Relaxed structures from a DFT study of an O vacancy near the interface of amorphous HfO2 on amorphous InGa3Zn2O8

They can include metastable forms and reference structures, such as a clean host or a free molecule. Learned potentials proposed many of the starting structures, and made any amorphous part.

A periodic cell (Ga60Hf80In20O319Zn40, charge +2), relaxed in HSE06:
519
Lattice="11 11 0 -11 11 0 0 0 25.96" pbc="T T T"
O 6.282 8.443 0.041
Ga 0.873 4.837 0.135
O -4.787 8.508 0.108
Ga 0.874 15.847 0.153
O 0.64 1.34 0.399
O 0.571 12.301 0.405
Ga 1.767 9.388 0.537
Ga -9.225 9.355 0.551
O 4.242 11.046 0.648
O 4.5 5.874 0.69
O -6.758 10.996 0.661
O 4.489 16.758 0.746
O -0.679 5.852 0.903
O 0.399 8.147 0.875
O -7.595 8.448 0.912
O 3.409 8.521 0.876
O 0.447 19.092 0.862
Zn -6.247 12.902 0.998
Zn 4.727 12.925 0.96
In -1.263 13.29 0.958
O -0.768 16.887 0.976
In -1.232 2.461 1.092
O 7.712 10.094 1.297
O -3.105 9.959 1.351
O 1.842 5.491 1.637
O -3.829 5.835 1.7
Zn -3.748 11.785 1.695
Zn 7.273 11.956 1.667
O 1.814 16.465 1.658
Zn -3.959 7.923 1.797
In -1.133 9.544 1.792
In 9.79 9.876 1.798
O -3.622 16.222 1.839
Zn 6.967 8.326 1.865
O -9.965 10.364 1.958
O 0.991 10.379 1.972
Zn 5.693 15.581 2.049
Ga -6.531 9.733 2.053
Ga 4.412 9.82 2.063
Ga -9.592 12.289 2.145
O 6.182 13.624 2.147
Ga 0.53 6.722 2.248
Ga 1.336 12.319 2.179
O -7.848 13.021 2.203
O 3.073 13.054 2.17
Ga 0.541 17.741 2.25
O -4.812 13.416 2.302
O -2.186 18.843 2.341
O 0.59 3.023 2.406
In 3.497 6.741 2.366
O -2.04 7.674 2.419
O 0.371 14.001 2.389
In 3.469 17.745 2.443
O -2.111 3.736 2.537
O 9.362 11.902 2.472
Ga -2.108 16.943 2.539
Ga -2.132 5.62 2.577
Zn 2.611 3.831 2.713
O -2.064 12.535 2.748
Zn 2.648 14.867 2.675
Zn -5.085 15.314 2.739
O -5.809 8.019 2.882
O 5.179 8.12 2.853
O -5.205 10.887 2.909
O 5.716 11.076 2.956
O 1.731 7.849 3.087
O 1.719 18.821 3.139
O 4.204 4.92 3.395
O 4.237 15.888 3.373
O -0.409 5.782 3.534
O -7.656 10.15 3.467
O 3.303 10.22 3.477
O -0.447 16.718 3.482
Zn 7.549 13.896 3.622
Ga -9.47 9.646 3.724
Ga 1.53 9.646 3.713
Zn -6.923 11.975 3.712
Zn 4.043 12.066 3.682
Ga 0.141 4.062 3.893
O -0.905 9.727 3.917
Zn -3.468 13.383 3.864
Ga 0.181 15.043 3.926
O -0.773 20.651 3.93
O -9.834 11.737 4.091
O 1.078 11.789 4.086
O -2.765 17.173 4.336
O -2.81 5.996 4.357
Ga -4.321 10.492 4.431
In -2.011 7.939 4.547
Ga 6.671 10.715 4.457
In 10.075 11.799 4.511
O 1.9 15.25 4.517
O 1.867 4.294 4.571
In -0.994 11.804 4.59
In -2.057 19.118 4.581
Ga -5.64 7.766 4.729
Ga 5.348 7.893 4.718
O 6.993 8.943 4.664
O -3.982 8.762 4.779
O -4.438 14.718 4.813
O 3.454 6.929 4.883
O 8.006 11.952 4.944
O 3.43 17.838 4.873
O -0.768 2.959 5.042
O -3.078 11.756 5.116
O -0.872 14.036 5.05
O 6.599 14.516 5.117
Ga 3.416 5.082 5.166
O -7.326 13.054 5.211
Ga 3.481 15.996 5.167
O 3.652 12.999 5.251
O 1.515 9.265 5.544
Ga -3.745 16.247 5.53
Ga -3.797 5.14 5.596
O 1.568 20.231 5.555
O -5.164 6.336 5.738
O 5.907 6.465 5.695
O -5.409 11.162 5.764
O 5.816 11.287 5.973
In -9.095 12.339 5.992
In 1.89 12.27 6.02
Ga 2.71 8.04 6.132
Zn -5.906 13.948 6.106
Ga 2.69 18.944 6.119
Zn 5.053 13.866 6.206
O 4.526 8.707 6.336
O -6.5 8.59 6.358
O -1.28 7.908 6.468
O -1.318 18.985 6.498
O -0.205 0.342 6.56
O -0.173 11.38 6.593
Zn 0.03 20.346 6.724
Ga -0.58 3.41 6.811
O 4.101 4.548 6.806
Zn -0.022 9.35 6.753
Ga 7.431 12.105 6.768
Ga -0.518 14.495 6.817
Ga -3.928 11.667 6.921
O 4.042 15.49 6.851
Ga -6.405 10.294 7.036
Ga 4.721 10.385 7.114
O 1.124 13.759 7.25
O -3.023 16.169 7.225
O -0.418 16.263 7.21
O 1.044 2.68 7.314
O -3.055 5.163 7.301
O -0.463 5.16 7.272
Zn -5.335 7.193 7.419
Zn 5.645 7.233 7.407
O -8.049 11.018 7.355
O 2.993 10.987 7.358
O -4.648 13.283 7.452
O -1.925 2.332 7.583
Ga -1.869 6.59 7.625
O 6.314 13.314 7.6
Ga -1.865 17.627 7.614
O 2.032 7.42 7.708
O -1.738 13.479 7.746
O 2.015 18.438 7.732
O -2.59 10.698 7.795
O 8.29 10.759 7.775
O -3.592 7.619 8.218
O 7.395 7.629 8.223
O -5.031 10.525 8.241
Ga 9.889 11.648 8.196
Ga -1.116 11.767 8.204
Zn 0.908 5.892 8.3
Zn 0.915 16.904 8.339
O 5.776 10.389 8.59
In -3.295 14.582 8.646
In -3.328 3.599 8.715
Ga 4.201 4.69 8.746
O 0.429 9.764 8.675
O 0.403 20.814 8.679
Ga -3.492 9.371 8.844
Ga 7.44 9.404 8.848
Ga 4.187 15.654 8.79
O -6.463 6.655 8.894
O 4.536 6.662 8.881
Ga 2.196 10.339 8.901
Ga -8.812 10.353 8.906
Zn 1.755 2.67 9.028
Zn 1.762 13.663 9
Zn -5.591 12.66 9.139
O -7.238 13.894 9.125
O -0.807 6.879 9.226
Zn 5.471 12.523 9.204
O 3.76 13.858 9.159
O -0.803 17.894 9.234
Ga 2.843 7.392 9.446
Ga 2.864 18.406 9.44
O -7.477 9.211 9.495
O -4.979 15.633 9.48
O 2.37 5.457 9.588
O 3.453 9.177 9.571
O 5.989 15.636 9.561
O 2.374 16.466 9.609
O 1.924 11.789 9.947
Ga -0.264 8.678 10.033
O -9.065 11.787 9.974
O 9.887 11.991 10.026
Ga -0.28 19.692 10.025
O -2.047 9.288 10.148
O 8.937 9.317 10.118
O -1.129 11.965 10.061
O -3.865 13.056 10.06
O 7.16 13.06 10.127
In -4.698 6.633 10.189
In 6.32 6.627 10.179
O -4.611 8.898 10.39
O -2.15 4.164 10.467
O 6.415 8.825 10.469
O -2.156 15.163 10.459
O 1.346 7.806 10.612
O -6.228 11.666 10.633
O 1.387 18.878 10.595
Ga -1.465 5.871 10.703
Ga 4.853 9.866 10.682
O 1.115 14.15 10.744
Ga -1.46 16.865 10.7
O 1.123 3.152 10.766
Ga -6.181 9.868 10.751
O 4.8 11.682 10.77
Ga -2.738 11.942 11.006
Ga 8.303 11.938 11.025
Zn -10.543 11.443 11.126
Zn 0.47 11.444 11.13
O -2.889 6.868 11.157
In -7.699 12.986 11.205
In 3.298 12.994 11.194
O -2.87 17.858 11.168
Ga 1.842 4.811 11.409
Ga 1.844 15.796 11.416
Zn -3.744 14.493 11.565
Zn 7.261 14.476 11.609
O 3.533 4.005 11.681
O -0.036 5.321 11.702
Ga -3.082 8.823 11.668
Ga 7.939 8.811 11.673
O 3.542 15.018 11.688
O -0.024 16.329 11.686
O 0.079 20.591 11.844
O 5.096 6.645 11.858
O -5.91 6.68 11.876
O 0.11 9.593 11.852
In -0.72 14.136 12.022
In -0.704 3.145 12.063
O -3.382 10.693 12.186
O 7.685 10.687 12.21
O 4.506 9.34 12.385
O -6.482 9.357 12.436
Ga 4.719 5.04 12.535
Ga 1.147 8.024 12.501
O -2.645 13.094 12.488
O 8.387 13.095 12.515
Ga 4.725 16.058 12.535
Ga 1.143 19.033 12.495
O 0.015 1.283 12.819
O 2.111 6.304 12.823
O 0.003 12.295 12.821
O 2.11 17.326 12.819
O -8.142 11.946 12.93
O 2.822 11.953 12.922
O -4.791 15.085 12.977
O 6.229 15.131 13.001
Zn -5.295 8.027 13.226
Zn 5.695 8.035 13.184
O 1.276 3.708 13.349
O 1.293 14.729 13.319
O -0.401 7.401 13.412
O 7.598 8.244 13.36
O -3.399 8.253 13.354
O -0.405 18.405 13.398
Zn -0.585 10.414 13.468
Zn 10.399 10.41 13.471
Zn 3.456 10.221 13.621
Zn -7.562 10.211 13.672
O -1.292 4.202 13.829
O -1.283 15.186 13.802
Hf 0.257 5.516 13.886
Hf 0.251 16.519 13.864
Hf 1.588 1.928 14.112
O 2.115 8.605 14.059
Hf -3.586 11.793 14.089
Hf 7.428 11.798 14.103
Hf 1.577 12.955 14.097
O 2.104 19.617 14.063
O 4.3 5.234 14.375
O 4.298 16.246 14.378
Zn -2.061 7.49 14.526
Zn -2.079 18.463 14.521
Hf 3.189 6.921 14.717
O -2.063 10.68 14.705
O 8.941 10.679 14.731
O -5.259 13.01 14.727
O 5.745 13.031 14.729
Hf 3.174 17.924 14.717
O -6.079 7.929 14.988
O 4.934 7.929 14.968
O -10.447 10.791 15.053
O 0.535 10.778 15.068
Hf -5.268 15.001 15.054
Hf 5.731 15.019 15.066
O -4.866 10.602 15.278
O 6.131 10.615 15.273
O -2.518 13.123 15.329
O 8.491 13.129 15.346
O 1.668 5.68 15.375
O 1.661 16.672 15.361
O 3.309 10.575 15.52
O -7.945 13.437 15.503
O 3.042 13.446 15.498
O -3.676 5.048 15.631
O -0.913 5.94 15.632
O -7.706 10.576 15.56
O -3.673 16.038 15.588
O -0.923 16.937 15.603
O 0.432 2.183 15.766
Hf -1.862 4.087 15.827
O 0.418 13.182 15.756
Hf -1.867 15.078 15.799
O -3.024 7.905 16.148
Hf -1.052 11.839 16.099
Hf 9.963 11.846 16.106
Hf -6.381 11.967 16.129
Hf 4.602 11.981 16.108
Hf 1.586 9.449 16.155
Hf -9.44 9.451 16.179
O -3.036 18.89 16.152
Hf -4.825 8.846 16.442
Hf 6.174 8.851 16.424
O 2.726 7.677 16.602
O 2.705 18.673 16.606
O 0.009 8.105 16.723
O -0.004 19.09 16.71
O -5.576 14.945 17.047
O -0.034 4.101 17.069
Hf 0.685 6.193 17.089
O 5.404 14.953 17.06
O -0.043 15.111 17.051
Hf 0.675 17.184 17.071
Hf 1.847 2.98 17.155
Hf 1.827 13.981 17.151
O 5.496 7.17 17.55
O -0.914 10.382 17.506
O 10.143 10.368 17.485
O -5.499 7.171 17.57
O -5.032 12.199 17.621
O 5.929 12.19 17.619
O -2.547 4.255 17.746
Hf -1.859 8.483 17.75
O -2.548 15.276 17.717
Hf -1.862 19.487 17.738
Hf -4.147 5.591 17.833
Hf -4.148 16.606 17.812
O -1.457 1.812 17.885
O -6.062 9.704 17.919
O -3.517 9.665 17.921
O 4.958 9.685 17.933
O 7.5 9.698 17.895
O -8.847 10.061 17.923
O 2.152 10.105 17.888
O -1.467 12.841 17.873
O -7.482 12.865 17.89
O 3.484 12.866 17.887
O 2.191 4.82 18.013
O 2.169 15.82 18.012
Hf -7.308 8.071 18.438
Hf 3.703 8.058 18.436
O 1.081 1.764 18.56
O 1.036 12.782 18.569
O -2.751 6.826 18.69
O -2.752 17.846 18.682
Hf -5.708 13.825 18.812
Hf 5.26 13.816 18.806
Hf -0.926 3.627 18.915
O -0.232 5.74 18.926
Hf -0.94 14.654 18.897
O -0.239 16.765 18.911
O 1.674 7.49 18.983
O 1.673 18.51 19.003
Hf -4.582 10.928 19.217
Hf 6.399 10.918 19.211
Hf -0.919 11.436 19.244
Hf 10.07 11.388 19.249
Hf -8.307 11.489 19.312
Hf 2.654 11.496 19.318
O -4.898 15.745 19.442
O -0.855 8.4 19.55
O 6.131 15.702 19.473
O -0.858 19.448 19.546
O 3.857 6.444 19.684
O 3.847 17.425 19.665
O -4.073 13.085 19.808
O 6.899 13.064 19.794
Hf 1.79 5.598 19.918
Hf 1.785 16.624 19.918
O -6.355 11.923 19.986
O 4.606 11.934 19.992
O -7.724 9.401 20.104
O 3.264 9.409 20.079
O -2.622 10.796 20.115
O 8.356 10.784 20.114
O -10.217 10.795 20.194
O 0.771 10.761 20.163
O 0.755 3.868 20.324
O -2.105 4.509 20.314
O 0.721 14.915 20.341
O -2.133 15.534 20.274
O -1.102 2.048 20.435
O 4.175 14.449 20.433
Hf -1.535 17.511 20.442
Hf -1.53 6.5 20.451
Hf 0.976 8.75 20.493
O -1.138 13.09 20.461
O -6.784 14.432 20.455
Hf 0.977 19.773 20.508
O -4.852 9.743 20.928
O 6.14 9.745 20.946
O -8.597 12.572 21.131
O 2.329 12.612 21.136
Hf 4.75 5.321 21.191
Hf 7.539 14.296 21.241
Hf 4.727 16.33 21.194
O 0.424 6.772 21.269
O -2.94 7.686 21.336
Hf -3.389 14.273 21.273
O 0.412 17.805 21.272
O -2.949 18.68 21.328
Hf 0.591 2.23 21.494
Hf 0.54 13.323 21.547
O 2.675 5.565 21.739
Hf -2.901 9.633 21.8
Hf 8.101 9.619 21.799
O 2.654 16.614 21.754
Hf 4.365 9.046 21.857
Hf -6.617 9.057 21.867
O -0.728 9.439 21.936
O -0.742 20.474 21.931
O -4.382 4.933 22.013
O -5.719 7.189 22.021
Hf -6.773 13.005 22.007
Hf 4.184 13.01 21.98
O -4.356 15.906 22.002
O 5.295 7.178 22.053
O 2.295 8.426 22.122
O 2.272 19.456 22.164
O -1.868 5.751 22.538
O -6.733 10.964 22.541
O 4.207 10.971 22.509
O -4.761 13.139 22.515
O 6.19 13.172 22.498
O -1.854 16.734 22.493
O -2.337 2.796 22.867
O -2.31 13.844 22.936
O -6.74 14.964 22.932
O 4.217 14.982 22.902
Hf -3.773 6.703 22.959
Hf -3.752 17.661 22.966
O 0.495 3.413 23.1
Hf 1.661 6.755 23.052
Hf 1.623 17.786 23.071
O 0.44 0.909 23.229
O 0.405 11.946 23.239
O 0.468 14.475 23.176
O -3.865 8.747 23.479
O 7.23 8.688 23.523
O -2.33 10.757 23.473
O 8.662 10.758 23.488
Hf -0.322 10.133 23.717
Hf -0.349 21.145 23.731
Hf -1.303 4.293 23.773
Hf -1.374 15.389 23.898
O 0.413 8.207 23.986
O -6.746 8.92 24.023
O 4.26 8.953 24.002
O -7.828 12.696 24.023
O 3.148 12.721 24.01
O 0.296 19.198 23.976
O 3.131 6.362 24.378
Hf -3.912 13.18 24.395
Hf 7.087 13.253 24.375
O 3.085 17.373 24.429
O 0.316 5.762 24.451
O -5.215 5.998 24.496
O 5.833 5.95 24.505
Hf 3.919 10.873 24.538
O 0.304 16.801 24.544
Hf -7.075 10.855 24.569
Hf 1.283 2.15 24.661
O -4.912 11.309 24.731
O 6.062 11.347 24.685
Hf 1.265 13.159 24.664
Hf 4.155 4.498 24.803
O -2.601 6.771 24.786
Hf 4.122 15.508 24.77
O -2.539 17.464 24.79
O -2.96 3.994 24.956
O -9.095 10.293 24.962
O 1.892 10.352 24.963
Hf -3.466 9.942 25.134
Hf 7.49 9.994 25.118
O -2.934 14.836 25.127
Hf -0.794 7.316 25.325
Hf 4.66 7.465 25.331
Hf -6.37 7.475 25.358
O -1.387 9.382 25.427
O -5.563 14.007 25.434
O 5.419 14.051 25.409
Hf -0.854 18.359 25.392
O -0.326 3.486 25.496
O 2.336 3.813 25.453
O 2.328 14.802 25.477
O -1.423 20.419 25.517
O -0.329 14.506 25.56
Zn -3.747 5.507 25.791
O -2.772 12.209 25.874
O 8.215 12.377 25.861
Zn -3.851 16.36 25.909
